Relaxed surfaces of Ba16Hf8S35 (P1)

Miller indices refer to the conventional cell with roughly a = 4.9 Å, b = 4.9 Å, c = 65.7 Å, alpha = 87.8°, beta = 90.0°, gamma = 90.0°. A slab's termination, or an adsorbate's site, needn't be the most stable one. Unless it was free, the lattice is the bulk crystal's, which may come from another functional.

A (001) slab (Ba16Hf8S35), relaxed in r2SCAN+rVV10 with the first 52 atoms held:
59
Lattice="4.9289 0 0 -0.0039 4.9329 0 0 0 79.6384" pbc="T T F"
S 4.884 1.533 12.355
Ba 2.415 4.053 12.706
S 2.418 1.561 14.915
Hf 4.883 1.555 14.905
S 4.881 4.019 14.921
Ba 2.417 4.022 17.134
S 4.883 1.546 17.475
S 2.417 4.016 20.199
Ba 4.883 1.55 20.574
Hf 2.417 4.016 22.699
S 2.419 1.55 22.797
S 4.881 4.016 22.797
Ba 4.883 1.55 25.249
S 2.417 4.016 25.255
S 2.419 1.55 27.714
S 4.882 4.017 27.714
Hf 2.417 4.016 27.801
Ba 4.883 1.55 29.921
S 2.417 4.016 30.311
S 4.883 1.549 33.031
Ba 2.417 4.016 33.37
S 2.419 1.549 35.595
Hf 4.883 1.549 35.58
S 4.881 4.016 35.595
Ba 2.417 4.016 37.825
S 4.883 1.55 38.146
S 2.417 4.015 40.901
Ba 4.883 1.549 41.211
S 2.419 1.549 43.453
Hf 2.417 4.015 43.457
S 4.881 4.015 43.453
Ba 4.883 1.549 45.666
S 2.417 4.015 46.017
S 4.883 1.549 48.735
Ba 2.417 4.015 49.115
Hf 4.883 1.548 51.235
S 2.419 1.549 51.335
S 4.881 4.015 51.336
S 4.883 1.549 53.792
Ba 2.417 4.015 53.789
S 2.419 1.548 56.253
Hf 4.883 1.548 56.337
S 4.882 4.015 56.252
Ba 2.417 4.015 58.464
S 4.883 1.549 58.847
S 2.41 4.016 61.576
Ba 4.895 1.548 61.898
S 2.443 1.548 64.13
Hf 2.425 4.014 64.141
S 4.888 4.013 64.125
Ba -0.002 1.543 66.31
S 2.385 4.019 66.7
S 2.421 4.919 7.872
Ba 4.889 1.351 9.229
S 2.413 3.827 9.67
S 4.428 1.677 69.319
Ba 2.375 4.102 69.919
S 0.363 1.402 71.228
S 4.911 4.398 71.786
